Relaxed point defects in PbMg39O40 (C2/m)

Each is one defect in a periodic cell, named by the atoms that it adds and removes. Nearby atoms may have rearranged, and its site needn't be the most stable one. Unless it was free, the lattice is the bulk crystal's, which may come from another functional.

One O vacancy (Mg39O39Pb, charge +2), loosely relaxed in r2SCAN:
79
Lattice="-2.4481 0 8.658 -7.3479 -6.0013 -0.0006 7.3479 -6.0013 0.0006" pbc="T T T"
O 3.697 -8.966 0.033
Mg -0.014 -8.927 0.022
Mg -0.008 -6.001 0.018
O 3.683 -6 0.008
Mg -0.015 -3.076 0.022
O 3.696 -3.035 0.032
O 1.288 -10.409 0.932
Mg -2.43 -7.504 0.891
O 1.226 -7.488 0.876
Mg 4.896 -7.503 0.865
Mg -2.43 -4.497 0.892
O 1.226 -4.513 0.877
Mg 4.896 -4.498 0.865
O 1.288 -1.594 0.931
O 6.212 -6.001 1.639
O -1.217 -9.009 1.743
O -1.233 -6.001 1.741
Mg 2.447 -6.001 1.739
O -1.218 -2.992 1.743
Mg 2.469 -8.957 1.777
Mg -4.838 -6.002 1.779
Mg 2.469 -3.045 1.778
Mg 0.019 -10.467 2.596
O -3.658 -7.503 2.6
Mg -0.003 -7.492 2.614
O 3.693 -7.488 2.62
O -3.659 -4.498 2.601
Mg -0.003 -4.51 2.614
O 3.693 -4.514 2.62
Mg 0.018 -1.535 2.595
Mg -2.449 -8.978 3.445
O -6.106 -6.001 3.426
Mg -2.449 -3.024 3.445
O 1.216 -8.999 3.49
Mg -2.443 -6.001 3.478
O 1.225 -6 3.481
Mg 4.883 -6.001 3.486
O 1.215 -3.003 3.488
Mg -4.89 -7.501 4.314
O -1.238 -7.51 4.347
Mg 2.411 -7.505 4.33
Mg -4.89 -4.502 4.315
O -1.238 -4.492 4.348
Mg 2.411 -4.496 4.33
O -1.234 -10.536 4.377
O -1.233 -1.465 4.376
Mg -7.247 -6 5.051
O -3.717 -8.957 5.177
Mg -0.016 -8.993 5.205
O -3.701 -6.001 5.203
Mg -0.023 -6.001 5.199
O -3.718 -3.045 5.177
Mg -0.016 -3.008 5.205
O 3.707 -6 5.257
Mg -2.568 -10.346 5.961
Mg -2.568 -1.656 5.96
O -6.191 -7.471 6.09
Mg -2.466 -7.465 6.065
O 1.2 -7.51 6.069
O -6.192 -4.53 6.092
Mg -2.467 -4.536 6.065
O 1.2 -4.492 6.069
O -1.248 -9.062 6.949
Mg -4.93 -8.976 6.921
Mg -4.914 -6.001 6.94
O -1.236 -6.001 6.938
Mg 2.377 -6.001 6.909
Mg -4.929 -3.026 6.922
O -1.249 -2.941 6.949
O -3.749 -10.414 7.753
O -3.693 -7.487 7.796
Mg -0.004 -7.472 7.812
O -3.694 -4.516 7.796
Mg -0.004 -4.529 7.812
O -3.748 -1.588 7.753
Mg -7.227 -7.653 7.878
Mg -7.227 -4.348 7.879
Pb -9.588 -6 8.34
O -6.193 -6.001 8.645

One O vacancy (Mg39O39Pb, charge +1, atomic moments summing to 0.6 μB), loosely relaxed in r2SCAN:
79
Lattice="-2.4481 0 8.658 -7.3479 -6.0013 -0.0006 7.3479 -6.0013 0.0006" pbc="T T T"
O 3.692 -8.975 0.023
Mg -0.007 -8.933 0.016
Mg -0.007 -6.001 0.014
O 3.684 -6.001 0.007
Mg -0.008 -3.07 0.017
O 3.692 -3.027 0.023
Mg -2.432 -7.505 0.884
O 1.227 -7.476 0.873
Mg 4.895 -7.502 0.872
Mg -2.432 -4.497 0.885
O 1.226 -4.525 0.873
Mg 4.895 -4.5 0.873
O 1.323 -10.371 0.952
O 1.322 -1.631 0.951
O -1.216 -9.006 1.736
O -1.23 -6.001 1.743
Mg 2.445 -6.001 1.743
O -1.216 -2.995 1.736
Mg 2.471 -8.956 1.776
Mg -4.849 -6 1.774
O 6.086 -6.001 1.801
Mg 2.471 -3.046 1.776
Mg 0.006 -10.484 2.604
O -3.652 -7.498 2.603
Mg 0.001 -7.495 2.609
O 3.668 -7.501 2.621
O -3.652 -4.504 2.604
Mg 0.001 -4.507 2.609
O 3.667 -4.502 2.622
Mg 0.006 -1.518 2.603
Mg -2.45 -8.98 3.448
Mg -2.45 -3.022 3.449
O 1.212 -8.996 3.493
O -6.115 -6.001 3.451
Mg -2.445 -6.001 3.476
O 1.218 -6.001 3.479
Mg 4.88 -6.001 3.481
O 1.212 -3.006 3.491
Mg -4.893 -7.502 4.315
O -1.235 -7.502 4.339
Mg 2.412 -7.507 4.33
Mg -4.893 -4.5 4.316
O -1.235 -4.501 4.34
Mg 2.412 -4.495 4.33
O -1.238 -10.501 4.361
O -1.237 -1.501 4.36
Mg -7.297 -6 5.119
O -3.702 -8.964 5.171
Mg -0.014 -8.992 5.199
O -3.694 -6.001 5.2
Mg -0.021 -6.001 5.198
O 3.681 -6.001 5.232
O -3.702 -3.037 5.171
Mg -0.014 -3.01 5.199
Mg -2.539 -10.373 5.971
Mg -2.538 -1.629 5.97
O -6.148 -7.492 6.077
Mg -2.463 -7.471 6.061
O 1.195 -7.504 6.06
O -6.148 -4.509 6.08
Mg -2.463 -4.531 6.062
O 1.194 -4.497 6.06
Mg -4.926 -8.973 6.912
O -1.24 -9.029 6.945
Mg -4.901 -6.001 6.935
O -1.234 -6.001 6.935
Mg 2.385 -6 6.906
Mg -4.924 -3.028 6.914
O -1.241 -2.973 6.946
O -3.773 -10.38 7.723
O -3.77 -1.621 7.724
O -3.684 -7.479 7.794
Mg -0.001 -7.479 7.807
O -3.685 -4.524 7.795
Mg -0.001 -4.523 7.807
Mg -7.241 -7.625 7.853
Mg -7.242 -4.376 7.855
Pb -9.582 -5.997 8.363
O -6.161 -6.001 8.654

One Mg vacancy (Mg38O40Pb, charge -2), loosely relaxed in r2SCAN:
79
Lattice="-2.4481 0 8.658 -7.3479 -6.0013 -0.0006 7.3479 -6.0013 0.0006" pbc="T T T"
O 3.684 -5.981 0.005
O 3.743 -8.898 0.082
O -3.621 -6.114 0.066
Mg -2.535 -4.501 0.81
Mg -2.436 -7.515 0.868
O 1.223 -7.461 0.872
Mg 4.908 -7.491 0.871
O 1.222 -4.535 0.87
Mg 4.882 -4.487 0.872
O 1.331 -1.671 0.956
O 1.247 -10.313 1.15
O -1.243 -8.994 1.735
Mg 2.5 -8.963 1.713
Mg -4.842 -5.964 1.722
O -1.211 -6.004 1.744
Mg 2.447 -6.009 1.732
O -1.202 -3.007 1.724
Mg 2.481 -3.04 1.755
O 6.005 -6.001 1.881
O -3.649 -7.51 2.624
Mg 0.009 -7.507 2.617
O 3.649 -7.498 2.627
O -3.635 -4.507 2.611
Mg -0.005 -4.513 2.59
O 3.651 -4.496 2.611
Mg 0.007 -1.527 2.618
Mg -0.009 -10.455 2.674
Mg -2.438 -3.016 3.44
Mg -2.446 -8.986 3.476
O 1.213 -8.952 3.526
O -6.117 -6.029 3.452
Mg -2.432 -6.007 3.458
O 1.219 -5.998 3.471
Mg 4.87 -6.016 3.513
O 1.224 -3.028 3.486
O -1.232 -10.473 4.327
Mg -4.885 -7.5 4.316
O -1.228 -7.488 4.321
Mg 2.426 -7.519 4.346
Mg -4.876 -4.486 4.304
O -1.223 -4.516 4.326
Mg 2.433 -4.503 4.344
O -1.224 -1.567 4.277
O -3.69 -8.996 5.16
Mg -7.281 -5.971 5.185
O -3.656 -6.01 5.182
Mg -0.021 -6.016 5.204
O 3.642 -6.003 5.192
O -3.652 -3.018 5.156
Mg -0.013 -3.012 5.19
Mg -0.002 -9.042 5.288
O -6.026 -4.507 5.932
Mg -2.396 -10.467 6.04
O -6.095 -7.523 6.043
O 1.193 -4.511 6.047
Mg -2.47 -1.569 6.005
Mg -2.471 -7.48 6.06
O 1.192 -7.5 6.071
Mg -2.468 -4.515 6.058
O -8.55 -6.166 6.621
Mg -4.916 -8.959 6.903
O -1.326 -8.909 6.882
O -1.232 -5.988 6.929
Mg 2.417 -6.016 6.913
O -1.228 -3.035 6.931
Mg -4.976 -5.958 6.954
Mg -5.002 -3.07 6.96
O -3.802 -10.365 7.699
O -3.769 -1.637 7.696
Mg -0.003 -7.595 7.806
Mg -7.296 -7.485 7.767
O -3.68 -7.473 7.793
O -3.687 -4.528 7.794
Mg -0.004 -4.515 7.793
Pb -9.59 -5.882 8.587
Mg -2.389 -8.954 8.651
Mg -2.463 -6.005 8.657
Mg -2.461 -3.043 8.65
O 1.221 -3.027 8.656

One Mg vacancy (Mg38O40Pb, charge -1, atomic moments summing to 0.9 μB), relaxed in r2SCAN:
79
Lattice="-2.4481 0 8.658 -7.3479 -6.0013 -0.0006 7.3479 -6.0013 0.0006" pbc="T T T"
O 3.688 -5.981 0.005
O 3.747 -8.901 0.071
O -3.624 -6.116 0.064
Mg -2.532 -4.505 0.809
Mg -2.431 -7.51 0.872
O 1.226 -7.48 0.869
Mg 4.892 -7.499 0.883
O 1.224 -4.519 0.87
Mg 4.864 -4.479 0.882
O 1.303 -1.617 0.924
O 1.212 -10.374 1.095
O -1.239 -9.001 1.733
Mg 2.495 -8.977 1.7
Mg -4.818 -5.98 1.734
O -1.209 -6.003 1.741
Mg 2.445 -6.01 1.73
O -1.198 -2.998 1.731
O 6.052 -6.001 1.824
Mg 2.477 -3.036 1.755
O -3.66 -7.516 2.62
Mg 0.008 -7.504 2.616
O 3.667 -7.49 2.622
O -3.651 -4.502 2.601
Mg -0.007 -4.514 2.593
O 3.666 -4.503 2.609
Mg 0.006 -1.531 2.643
Mg -0.007 -10.454 2.686
O -6.118 -6.028 3.444
Mg -2.44 -3.014 3.441
Mg -2.448 -8.983 3.475
O 1.222 -8.969 3.488
Mg -2.43 -6.006 3.459
O 1.223 -6 3.47
Mg 4.875 -6.011 3.506
O 1.225 -3.018 3.474
O -1.233 -10.489 4.331
Mg -4.888 -7.496 4.326
O -1.224 -7.494 4.32
Mg 2.43 -7.521 4.334
Mg -4.877 -4.491 4.311
O -1.222 -4.508 4.326
Mg 2.436 -4.505 4.336
O -1.223 -1.537 4.301
O -3.695 -9 5.17
Mg -7.29 -5.965 5.203
O -3.657 -6.009 5.179
Mg -0.019 -6.017 5.2
O 3.649 -6.001 5.199
O -3.657 -3.01 5.168
Mg -0.008 -3.014 5.196
Mg 0.001 -9.039 5.288
O -6.038 -4.511 5.933
Mg -2.408 -10.448 6.021
O -6.113 -7.514 6.048
Mg -2.472 -1.57 5.996
Mg -2.469 -7.475 6.057
O 1.206 -7.506 6.07
Mg -2.467 -4.516 6.056
O 1.209 -4.508 6.054
O -8.585 -6.147 6.7
Mg -4.91 -8.963 6.903
O -1.329 -8.914 6.879
O -1.23 -5.986 6.929
Mg 2.4 -6.018 6.903
O -1.228 -3.025 6.934
Mg -4.973 -5.956 6.953
Mg -5.002 -3.072 6.952
O -3.756 -10.406 7.731
O -3.726 -1.577 7.739
Mg -0.005 -7.595 7.799
Mg -7.274 -7.503 7.772
O -3.684 -7.483 7.793
O -3.688 -4.514 7.793
Mg -0.005 -4.519 7.791
Mg -2.402 -8.932 8.639
Pb -9.643 -5.916 8.603
Mg -2.462 -6.005 8.655
Mg -2.462 -3.06 8.653
O 1.225 -3.029 8.657

One interstitial O atom (Mg39O41Pb, charge -2), loosely relaxed in r2SCAN:
81
Lattice="-2.4481 0 8.658 -7.3479 -6.0013 -0.0006 7.3479 -6.0013 0.0006" pbc="T T T"
O -3.645 -9.002 0.006
Pb -7.218 -6.002 0.008
O -5.118 -6.004 0.003
Mg 0.018 -6.001 0
O 3.737 -6.001 0.004
O -3.644 -2.999 0.007
Mg -2.353 -7.512 0.887
Mg 4.932 -7.507 0.867
O 1.279 -7.428 0.862
O 1.279 -4.574 0.862
Mg -2.352 -4.488 0.889
Mg 4.931 -4.495 0.866
O 1.122 -10.124 1.112
O 1.118 -1.879 1.114
O -1.259 -8.959 1.747
Mg 2.478 -6.001 1.738
O -1.26 -3.044 1.748
Mg 2.483 -8.949 1.758
Mg -4.821 -6 1.831
O -1.078 -6.001 1.848
Mg 2.483 -3.051 1.757
O 5.987 -6.002 1.979
Mg -0.034 -10.445 2.648
O -3.637 -7.493 2.617
Mg 0.06 -7.494 2.61
O 3.663 -7.513 2.61
O -3.638 -4.509 2.617
Mg 0.061 -4.508 2.61
O 3.663 -4.488 2.61
Mg -0.035 -1.558 2.648
Mg -2.434 -8.982 3.451
O 1.248 -8.954 3.549
O -6.097 -6.001 3.476
Mg -2.378 -6.001 3.463
O 1.265 -6.001 3.489
Mg 4.864 -6.001 3.542
Mg -2.434 -3.021 3.452
O 1.248 -3.048 3.549
O -1.211 -10.413 4.298
Mg -4.863 -7.516 4.315
O -1.189 -7.491 4.344
Mg 2.452 -7.5 4.345
Mg -4.863 -4.487 4.316
O -1.189 -4.511 4.344
Mg 2.452 -4.502 4.345
O -1.211 -1.589 4.298
O -3.637 -8.979 5.143
Mg -7.31 -6 5.135
O -3.638 -3.023 5.143
Mg 0.026 -8.985 5.197
O -3.613 -6.001 5.164
Mg 0.042 -6.001 5.199
O 3.617 -6.001 5.161
Mg 0.026 -3.018 5.196
Mg -2.451 -10.461 6.008
O -6.058 -7.497 6.03
Mg -2.368 -7.506 6.044
O -6.058 -4.504 6.031
Mg -2.368 -4.496 6.044
Mg -2.451 -1.541 6.007
O 1.229 -7.5 6.061
O 1.229 -4.502 6.061
O -8.676 -6.001 6.475
O -1.147 -9.013 6.919
Mg -4.868 -8.932 6.888
Mg -4.726 -6 6.882
O -1.148 -6.001 6.906
Mg 2.481 -6.001 6.921
Mg -4.868 -3.07 6.889
O -1.147 -2.99 6.918
O -3.78 -10.312 7.656
Mg -7.221 -7.567 7.736
O -3.492 -7.539 7.708
O -3.49 -4.462 7.707
Mg -7.22 -4.437 7.74
O -3.779 -1.691 7.657
Mg 0.046 -7.491 7.801
Mg 0.046 -4.513 7.801
Mg -2.415 -8.941 8.649
O -5.362 -5.999 8.627
Mg -2.415 -3.06 8.65

One interstitial Mg atom (Mg40O40Pb, charge +2), loosely relaxed in r2SCAN:
81
Lattice="-2.4481 0 8.658 -7.3479 -6.0013 -0.0006 7.3479 -6.0013 0.0006" pbc="T T T"
O 3.808 -6.004 0.021
Pb 7.284 -5.986 0.048
Mg -2.373 -10.103 0.605
Mg -2.374 -1.899 0.598
O 1.194 -7.484 0.844
O 1.195 -4.518 0.844
O 1.303 -10.387 0.932
Mg -2.468 -7.418 0.852
Mg -2.471 -4.585 0.853
O 1.308 -1.617 0.931
O -1.222 -8.983 1.713
Mg 2.445 -9.002 1.747
O -1.225 -6 1.727
O -1.221 -3.017 1.71
Mg 2.45 -3.003 1.748
Mg -4.868 -5.999 1.76
Mg 2.007 -6.001 1.759
Mg 4.3 -6.006 1.829
O 6.084 -5.999 2.187
O -3.651 -7.496 2.581
Mg -0.073 -7.525 2.632
O 3.611 -7.544 2.581
O -3.65 -4.505 2.583
Mg -0.073 -4.477 2.632
O 3.613 -4.464 2.578
Mg 0.028 -10.455 2.683
Mg 0.027 -1.544 2.683
Mg -2.456 -8.968 3.466
O 1.213 -8.978 3.476
O -6.099 -6.001 3.469
Mg -2.45 -6.001 3.471
O 1.173 -6.001 3.493
Mg -2.455 -3.033 3.467
O 1.213 -3.024 3.474
Mg 5.156 -6.001 3.977
Mg -4.871 -7.493 4.297
O -1.237 -7.494 4.33
Mg 2.427 -7.518 4.338
Mg -4.873 -4.509 4.299
O -1.235 -4.509 4.33
Mg 2.426 -4.484 4.338
O -1.192 -10.415 4.417
O -1.19 -1.585 4.416
O -3.674 -8.976 5.136
O -3.674 -3.027 5.137
Mg 0.002 -8.971 5.211
Mg -7.213 -6 5.232
O -3.661 -6.001 5.184
Mg -0.024 -6.002 5.193
O 3.678 -6 5.235
Mg 0.002 -3.03 5.21
O -6.099 -7.495 6.034
Mg -2.449 -7.478 6.038
O -6.1 -4.509 6.039
Mg -2.448 -4.525 6.037
Mg -2.449 -10.377 6.086
O 1.209 -7.498 6.054
O 1.207 -4.505 6.053
Mg -2.448 -1.624 6.08
Mg -4.92 -8.905 6.806
O -8.494 -6.001 6.812
Mg 2.414 -6 6.845
Mg -4.92 -3.099 6.806
O -1.22 -8.977 6.942
Mg -4.883 -6.003 6.905
O -1.206 -6.001 6.937
O -1.221 -3.022 6.943
O -3.763 -10.261 7.64
O -3.761 -1.742 7.636
Mg -7.319 -7.506 7.771
O -3.685 -7.464 7.777
Mg -0.011 -7.517 7.76
Mg -7.324 -4.495 7.776
O -3.686 -4.541 7.777
Mg -0.011 -4.485 7.758
O -6.163 -8.943 8.609
Mg -2.408 -8.899 8.632
O -6.145 -6.002 8.648
Mg -2.504 -6.002 8.6
O -6.163 -3.061 8.61
Mg -2.408 -3.108 8.63

One interstitial Mg atom (Mg40O40Pb, charge +1, atomic moments summing to 0.6 μB), relaxed in r2SCAN:
81
Lattice="-2.4481 0 8.658 -7.3479 -6.0013 -0.0006 7.3479 -6.0013 0.0006" pbc="T T T"
Pb 7.143 -5.995 0.119
Mg -2.364 -10.012 0.548
Mg -2.386 -1.974 0.574
O 1.179 -7.479 0.862
Mg -2.483 -7.397 0.857
Mg -2.483 -4.6 0.856
O 1.18 -4.525 0.863
O 1.286 -10.349 0.973
O 1.288 -1.653 0.978
O -1.222 -8.949 1.71
O -1.239 -6 1.73
Mg 2.152 -6.004 1.719
Mg 4.524 -5.983 1.686
O -1.224 -3.051 1.712
Mg 2.457 -8.977 1.75
Mg -4.905 -6.002 1.751
Mg 2.459 -3.027 1.75
O 6.243 -6.015 2.392
O 3.675 -7.483 2.536
O -3.649 -7.504 2.581
Mg -0.043 -7.501 2.615
O -3.65 -4.498 2.582
Mg -0.042 -4.503 2.616
O 3.663 -4.513 2.552
Mg 0.051 -10.44 2.709
Mg 0.056 -1.571 2.712
Mg -2.44 -8.98 3.458
O 1.233 -8.961 3.487
O -6.033 -6.001 3.502
Mg -2.449 -6.001 3.469
O 1.201 -6.003 3.47
Mg -2.439 -3.023 3.462
O 1.232 -3.044 3.49
Mg 5.117 -6.009 3.97
Mg -4.859 -7.492 4.297
O -1.227 -7.485 4.321
Mg 2.44 -7.5 4.333
Mg -4.86 -4.509 4.299
O -1.227 -4.519 4.323
Mg 2.441 -4.503 4.333
O -1.207 -10.384 4.434
O -1.208 -1.625 4.443
O -3.673 -8.97 5.123
O -3.675 -3.028 5.127
Mg 0 -8.966 5.216
Mg -7.224 -6.002 5.206
O -3.656 -6.001 5.185
Mg -0.023 -6.002 5.187
Mg -0.002 -3.038 5.22
O 3.654 -6.004 5.252
O -6.104 -7.489 6.03
Mg -2.453 -7.474 6.036
O -6.104 -4.512 6.03
Mg -2.454 -4.528 6.039
Mg -2.434 -10.395 6.091
O 1.2 -7.497 6.051
O 1.201 -4.507 6.053
Mg -2.439 -1.607 6.101
O -8.495 -5.999 6.748
Mg -4.932 -8.889 6.781
Mg -4.935 -3.111 6.79
O -1.225 -8.963 6.945
Mg -4.895 -6 6.904
O -1.242 -6.001 6.913
Mg 2.381 -6.003 6.891
O -1.229 -3.039 6.951
O -3.748 -10.208 7.596
O -3.763 -1.786 7.615
Mg -7.38 -7.478 7.779
O -3.697 -7.453 7.783
Mg -0.035 -7.504 7.766
Mg -7.378 -4.524 7.777
O -3.697 -4.547 7.784
Mg -0.035 -4.501 7.77
O -6.19 -8.906 8.591
Mg -2.397 -8.897 8.641
Mg -2.495 -6 8.618
O -6.191 -3.098 8.594
Mg -2.403 -3.102 8.648
O -6.168 -6 8.65
O 1.103 -6.011 8.652

One interstitial Pb atom (Mg39O40Pb2, charge +4), relaxed in r2SCAN:
81
Lattice="-2.4481 0 8.658 -7.3479 -6.0013 -0.0006 7.3479 -6.0013 0.0006" pbc="T T T"
O 1.368 -7.521 0.605
Mg -2.639 -7.485 0.732
Mg 4.831 -7.541 0.826
Mg 4.747 -4.523 0.805
Mg -2.514 -4.425 0.774
O 1.236 -1.532 0.85
O 1.216 -10.463 0.866
O 1.197 -4.525 0.859
O -1.358 -9.25 1.554
O -1.41 -5.789 1.557
Mg 2.496 -8.993 1.702
Mg 2.466 -5.987 1.684
O 6.096 -6.04 1.722
O -1.225 -2.955 1.669
Mg 2.443 -3.032 1.741
Mg -4.841 -5.999 1.765
Pb -0.209 -7.485 2.095
O 3.691 -7.496 2.538
Mg 0.003 -10.52 2.635
O -3.643 -7.508 2.56
O -3.7 -4.474 2.56
O 3.648 -4.521 2.573
Mg -0.016 -4.434 2.556
Mg -0.002 -1.549 2.62
Mg -2.509 -9.027 3.436
O -6.131 -6.021 3.407
Mg -2.502 -5.958 3.444
Mg 4.911 -5.98 3.424
Mg -2.406 -3.029 3.381
O 1.221 -2.987 3.433
O 1.303 -9.104 3.587
O 1.31 -5.91 3.594
O -1.252 -10.553 4.276
Mg -4.891 -7.503 4.296
Mg 0.588 -7.502 4.305
Mg 2.862 -7.503 4.309
Mg -4.87 -4.539 4.317
O -1.253 -4.45 4.264
Mg 2.45 -4.453 4.315
O -1.226 -1.495 4.289
O -1.287 -7.516 4.49
Mg -7.305 -6.081 5.122
O -3.695 -9.004 5.168
O -3.691 -5.997 5.163
O 3.732 -6.003 5.195
O -3.622 -3.009 5.171
Mg 0.007 -2.932 5.157
Mg -0.151 -5.609 5.339
Mg -0.14 -9.379 5.352
Mg -2.515 -10.503 5.952
O -6.127 -7.499 6.023
Mg -2.501 -7.485 6.048
O 1.254 -7.523 6.046
Mg -2.51 -4.459 6.019
Mg -2.391 -1.554 5.996
O -6.135 -4.574 6.06
O 1.213 -4.433 6.073
Mg 2.381 -5.986 6.834
O -1.262 -9.099 6.905
Mg -4.948 -8.969 6.865
O -8.56 -6.016 6.865
Mg -4.922 -6.002 6.882
O -1.256 -5.934 6.901
Mg -4.91 -3.042 6.859
O -1.236 -2.986 6.906
O -3.713 -10.507 7.69
Mg -7.324 -7.547 7.723
Mg 0.033 -7.493 7.679
O -3.707 -4.47 7.71
O -3.7 -1.528 7.73
O -3.692 -7.497 7.791
Mg -7.292 -4.506 7.793
Mg -0.027 -4.462 7.811
Mg -2.469 -9.023 8.473
Mg -2.48 -5.882 8.479
O 1.223 -9.003 8.591
O -6.208 -6.007 8.61
O 1.239 -6.001 8.594
Pb 4.882 -6.015 8.631
Mg -2.473 -3.072 8.627
O 1.167 -3 8.618

One interstitial Pb atom (Mg39O40Pb2, charge +2), loosely relaxed in r2SCAN:
81
Lattice="-2.4481 0 8.658 -7.3479 -6.0013 -0.0006 7.3479 -6.0013 0.0006" pbc="T T T"
Pb -0.035 -11.967 0.001
Mg 0.059 -8.882 0.017
O -3.68 -5.983 0.026
O -3.668 -3.023 0.036
Mg -0.043 -6.001 0.082
Mg -0.06 -3.043 0.071
Mg 4.878 -7.626 0.939
O 1.258 -7.454 0.898
Mg -2.438 -7.427 0.899
Mg -2.444 -4.512 0.917
O 1.211 -4.52 0.94
O 1.332 -10.372 0.984
O 1.291 -1.588 0.963
Pb 5.077 -4.562 1.386
Mg 2.496 -8.972 1.78
Mg -4.831 -5.99 1.776
O -1.216 -5.973 1.786
Mg 2.393 -6.026 1.816
O -1.215 -3.039 1.781
Mg 2.433 -3.004 1.802
O -1.061 -8.801 1.881
O 6.137 -6.267 2.189
O -3.631 -7.508 2.597
O 3.668 -7.496 2.632
O -3.636 -4.504 2.638
Mg 0.059 -7.426 2.685
Mg -0.006 -4.509 2.667
Mg 0.052 -1.603 2.733
Mg 0.191 -10.464 2.764
O 3.526 -4.519 2.854
O 1.279 -8.995 3.523
O -6.06 -5.999 3.494
Mg -2.414 -5.969 3.493
O 1.231 -6.005 3.532
Mg -2.418 -3.045 3.507
O 1.233 -3.012 3.539
Mg -2.397 -8.837 3.606
Mg 4.899 -6.159 3.719
O -1.217 -10.466 4.329
Mg 2.445 -7.565 4.316
Mg -4.863 -7.451 4.286
O -1.189 -7.451 4.392
Mg -4.842 -4.504 4.355
O -1.215 -4.508 4.381
Mg 2.403 -4.494 4.452
O -1.2 -1.589 4.46
O -3.625 -8.88 5.138
Mg 0.027 -9.007 5.225
Mg -7.282 -6.016 5.196
O -3.659 -5.994 5.218
Mg -0.011 -6.007 5.224
O -3.668 -3.028 5.201
O 3.686 -6.068 5.291
Mg 0.005 -3.019 5.253
Mg -2.4 -10.427 6.014
O 1.189 -7.595 6.025
O -6.087 -7.456 6.051
Mg -2.365 -7.421 6.074
O -6.104 -4.515 6.071
Mg -2.492 -4.512 6.053
O 1.166 -4.536 6.071
Mg -2.413 -1.612 6.08
Mg -4.663 -8.56 6.734
Mg 2.486 -6.457 6.781
O -8.454 -5.995 6.826
O -1.187 -8.982 6.95
Mg -4.922 -3.136 6.936
O -1.263 -6 6.95
Mg -4.89 -5.923 6.961
O -1.274 -3.002 6.978
O -3.668 -10.097 7.481
Mg -7.321 -7.48 7.782
Mg -0.011 -7.54 7.802
Mg -7.299 -4.468 7.812
O -3.668 -4.529 7.833
Mg -0.398 -4.511 7.828
Mg 1.889 -4.43 7.783
O -3.773 -1.751 7.75
O -3.64 -7.379 7.851
O 1.207 -6.094 8.473
O 1.112 -2.914 8.589

One interstitial Pb atom (Mg39O40Pb2, charge +1, atomic moments summing to 0.7 μB), loosely relaxed in r2SCAN:
81
Lattice="-2.4481 0 8.658 -7.3479 -6.0013 -0.0006 7.3479 -6.0013 0.0006" pbc="T T T"
O -3.677 -5.983 0.024
Pb 7.246 -5.93 0.03
O -3.665 -3.031 0.031
Mg -0.039 -5.988 0.06
Mg -0.05 -3.042 0.065
Mg 4.867 -7.602 0.938
Mg -2.418 -7.427 0.88
O 1.287 -7.44 0.868
Mg -2.444 -4.505 0.911
O 1.184 -4.518 0.896
O 1.342 -10.381 0.988
O 1.297 -1.604 0.97
Pb -2.232 -10.484 1.59
O -0.968 -8.638 1.713
Mg 2.494 -8.974 1.772
Mg -4.837 -6.005 1.766
Mg 2.392 -6.034 1.764
O -1.22 -5.932 1.777
O -1.219 -3.056 1.775
Mg 2.428 -3.035 1.793
O 6.117 -6.368 2.149
O -3.627 -7.509 2.599
O 3.657 -7.525 2.641
O -3.64 -4.507 2.638
Mg 0.07 -7.397 2.671
Mg -0.001 -4.508 2.659
Mg 0.057 -1.623 2.725
Mg 0.201 -10.455 2.773
O 3.295 -4.61 2.785
O 1.28 -8.994 3.527
O -6.062 -6.001 3.493
Mg -2.415 -5.964 3.481
Mg -2.418 -3.043 3.502
Mg -2.377 -8.815 3.623
O 1.187 -6.021 3.558
O 1.205 -3.011 3.565
Mg 4.899 -6.177 3.702
Mg 2.443 -7.56 4.31
Mg -4.866 -7.459 4.282
O -1.159 -10.483 4.414
O -1.192 -7.451 4.39
Mg -4.838 -4.505 4.354
O -1.209 -4.506 4.39
Mg 2.384 -4.503 4.46
O -1.209 -1.592 4.471
O -3.64 -8.892 5.123
Mg 0.036 -9.009 5.236
Mg -7.286 -6.02 5.209
O -3.659 -5.988 5.198
Mg -0.019 -6.009 5.232
O -3.666 -3.029 5.201
O 3.685 -6.067 5.285
Mg 0.001 -3.014 5.268
Mg -2.381 -10.434 6.022
O 1.19 -7.599 6.02
O -6.093 -7.455 6.044
Mg -2.389 -7.423 6.075
O -6.091 -4.517 6.076
Mg -2.488 -4.511 6.057
Mg -2.414 -1.6 6.094
O 1.22 -4.537 6.163
Mg -4.714 -8.609 6.744
Mg 2.459 -6.438 6.77
O -8.459 -6.001 6.841
O -1.167 -8.971 6.946
O -1.263 -5.993 6.926
Mg -4.919 -3.133 6.938
Mg -4.891 -5.933 6.95
O -1.266 -3.007 6.975
O -3.608 -10.062 7.471
O -3.775 -1.739 7.734
Mg -7.336 -7.48 7.805
Mg -0.012 -7.545 7.797
O -3.647 -7.353 7.789
Mg -7.307 -4.482 7.818
O -3.674 -4.522 7.817
Mg -0.329 -4.518 7.806
Mg 1.996 -4.48 7.948
O 1.16 -6.121 8.484
O -6.205 -8.909 8.575
Mg -2.39 -8.856 8.653
